Relaxed surfaces of ZnZrN2 (P3m1)

Miller indices refer to the conventional cell with roughly a = 3.3 Å, c = 5.3 Å. A slab's termination, or an adsorbate's site, needn't be the most stable one. Unless it was free, the lattice is the bulk crystal's, which may come from another functional.

A (10-12) slab (14 N, 7 Zn and 7 Zr atoms), relaxed in r2SCAN with the first 12 atoms held:
28
Lattice="3.2789 0 0 0 7.7506 0 0 0 27.1088" pbc="T T F"
Zn 0 3.588 11.365
N 1.639 4.963 11.454
Zr 0 6.583 11.808
N 1.639 0.191 11.879
Zn 1.639 1.508 13.297
N 0 2.882 13.386
Zr 1.639 4.503 13.74
N 0 5.861 13.812
Zn 0 7.178 15.229
N 1.639 0.802 15.319
Zr 0 2.422 15.672
N 1.639 3.78 15.744
Zn 0 0.176 7.63
N 1.639 1.296 7.614
Zr 0 3.066 7.963
N 1.639 4.279 8.005
Zn 1.639 5.669 9.326
N 0 7.044 9.523
Zr 1.639 0.945 9.9
N 0 2.304 9.929
Zn 1.639 5.132 17.107
N 0 6.487 17.283
Zr 1.639 0.406 17.715
N 0 1.74 17.71
Zn 0 3.257 18.865
N 1.639 4.397 19.134
Zr 0 6.019 19.371
N 1.639 7.278 19.575

A (11-20) slab (14 N, 7 Zn and 7 Zr atoms), relaxed in r2SCAN:
28
Lattice="5.2743 0 0 0 5.6793 0 0 0 24.8368" pbc="T T F"
Zn 4.877 0.76 7.355
N 3.318 5.471 7.429
N 0.977 1.976 7.618
Zr 2.216 3.734 7.68
Zr 2.341 0.838 9.001
N 3.353 2.769 9.061
N 1.124 4.643 9.182
Zn 0.009 2.854 9.252
N 1.057 1.827 10.8
Zr 2.477 3.729 10.808
N 3.409 5.624 10.751
Zn 0.063 5.667 10.81
Zr 2.45 0.879 12.418
Zn 0.105 2.762 12.418
N 3.446 2.766 12.418
N 1.11 4.658 12.418
N 1.057 1.827 14.037
Zr 2.477 3.729 14.029
Zn 0.063 5.667 14.027
N 3.409 5.624 14.086
Zn 0.009 2.854 15.584
N 1.124 4.643 15.654
Zr 2.341 0.838 15.836
N 3.353 2.769 15.775
N 0.977 1.976 17.219
Zr 2.216 3.734 17.156
N 3.318 5.471 17.407
Zn 4.877 0.76 17.481

A (10-11) slab (12 N, 6 Zn and 6 Zr atoms), relaxed in r2SCAN with the first 8 atoms held:
24
Lattice="3.2789 0 0 1.6395 5.9901 0 0 0 28.4187" pbc="T T F"
N 3.279 0.247 12.501
Zr 3.279 4.929 12.871
N 1.639 3.281 13.059
Zn 3.279 1.951 13.418
N 3.279 4.891 15.001
Zr 1.639 3.582 15.371
N 3.279 1.935 15.559
Zn 1.639 0.605 15.918
N 3.279 2.861 7.49
Zn 3.279 4.706 7.842
Zr 1.639 1.69 7.87
N 1.639 5.942 8.059
N 1.639 1.534 9.973
Zr 3.279 0.163 10.257
N 3.279 4.579 10.698
Zn 1.639 3.277 10.777
N 1.639 3.488 17.594
Zr 3.279 2.223 17.812
N 1.639 0.542 18.132
Zn 1.639 5.218 18.362
N 3.279 2.1 20.131
Zr 1.639 0.738 20.224
N 1.639 5.177 20.521
Zn 3.279 3.945 20.604

A (10-13) slab (14 N, 7 Zn and 7 Zr atoms), relaxed in r2SCAN with the first 10 atoms held:
28
Lattice="3.2789 0 0 1.6395 10.0195 0 0 0 25.3133" pbc="T T F"
N 3.279 6.522 10.842
Zr 1.639 8.043 11.502
N 3.279 9.362 11.834
Zn 3.279 2.776 11.984
N 1.639 4.108 12.337
Zr 3.279 5.629 12.997
N 1.639 6.948 13.329
Zn 1.639 0.361 13.479
N 3.279 1.693 13.832
Zr 1.639 3.215 14.491
Zn 3.279 0.181 7.649
N 1.639 1.266 7.848
Zr 3.279 2.941 8.518
N 1.639 4.118 8.799
Zn 3.279 7.652 9.182
N 1.639 8.852 9.198
Zr 1.639 0.515 10.069
N 3.279 1.785 10.297
Zn 1.639 5.101 10.474
N 3.279 4.585 14.765
Zn 1.639 8.059 14.936
N 3.279 9.314 15.292
Zr 3.279 0.955 16.156
Zn 3.279 5.821 16.248
N 1.639 2.199 16.255
N 1.639 6.884 16.708
Zr 3.279 8.465 17.273
N 1.639 9.623 17.731

A (10-11) slab (48 N, 24 Zn and 24 Zr atoms), relaxed in r2SCAN with the first 44 atoms held:
96
Lattice="6.2104 0 0 2.748 12.6505 0 0 0 30.0018" pbc="T T F"
Zr 0.274 0.075 11.954
Zr 5.619 3.238 11.954
Zr 4.754 6.4 11.954
Zr 3.888 9.563 11.954
N 4.463 1.221 12.142
N 3.597 4.384 12.142
N 2.732 7.547 12.142
N 8.076 10.709 12.142
Zn 2.747 2.452 12.501
Zn 1.882 5.614 12.501
Zn 7.226 8.777 12.501
Zn 6.361 11.94 12.501
N 0.238 0.065 14.084
N 5.583 3.228 14.084
N 4.718 6.39 14.084
N 3.852 9.553 14.084
Zr 4.754 1.301 14.454
Zr 3.888 4.464 14.454
Zr 3.022 7.626 14.454
Zr 8.367 10.789 14.454
N 2.732 2.447 14.642
N 1.866 5.61 14.642
N 7.211 8.773 14.642
N 6.345 11.935 14.642
Zn 1.882 0.515 15.001
Zn 1.016 3.678 15.001
Zn 6.361 6.84 15.001
Zn 5.495 10.003 15.001
N 4.718 1.291 16.584
N 3.852 4.454 16.584
N 2.986 7.616 16.584
N 8.331 10.779 16.584
Zr 3.022 2.527 16.954
Zr 2.157 5.69 16.954
Zr 7.502 8.852 16.954
Zr 6.636 12.015 16.954
N 1.866 0.511 17.142
N 1 3.673 17.142
N 6.345 6.836 17.142
N 5.48 9.999 17.142
Zn 6.361 1.741 17.501
Zn 5.495 4.904 17.501
Zn 4.63 8.066 17.501
Zn 3.764 11.229 17.501
N 2.77 0.762 8.928
Zn 7.204 12.492 9.046
Zn 3.772 2.396 9.101
N 7.317 7.101 9.119
N 6.447 10.39 9.141
N 2.043 3.804 9.189
Zr 1.007 1.992 9.458
Zr 6.632 5.202 9.511
Zr 5.751 8.357 9.521
Zr 4.677 11.451 9.478
N 5.405 3.263 9.59
N 4.586 6.423 9.705
Zn 2.861 7.587 9.661
N 3.694 9.476 9.707
N 2.786 12.583 9.657
Zn 3.549 4.783 9.844
Zn 8.154 10.351 9.979
N 1.104 1.997 11.543
N 6.476 5.158 11.593
N 5.612 8.34 11.612
N 4.725 11.5 11.567
N 2.985 2.509 19.109
N 2.113 5.662 19.116
N 7.43 8.865 19.112
N 6.58 11.992 19.12
Zr 1.321 3.769 19.444
Zr 2.19 0.597 19.451
Zr 6.675 6.94 19.544
Zr 5.769 10.065 19.467
N 6.342 1.725 19.678
N 5.511 4.878 19.673
N 4.549 8.049 19.681
N 3.745 11.239 19.668
Zn 8.238 12.435 19.947
Zn 4.629 2.985 19.961
Zn 3.754 6.075 19.975
Zn 2.856 9.274 19.977
N 2.078 0.593 21.644
N 1.255 3.679 21.645
N 6.442 6.906 21.579
N 5.663 10.046 21.649
Zr 6.508 1.791 21.787
Zr 5.725 5.033 21.82
Zr 4.588 8.011 21.812
Zr 3.917 11.25 21.8
N 4.616 2.906 22.085
N 3.846 6.008 22.073
N 2.925 9.397 22.056
Zn 7.46 10.404 22.139
N 8.212 12.439 22.077
Zn 3.858 1.019 22.15
Zn 3.017 4.222 22.157
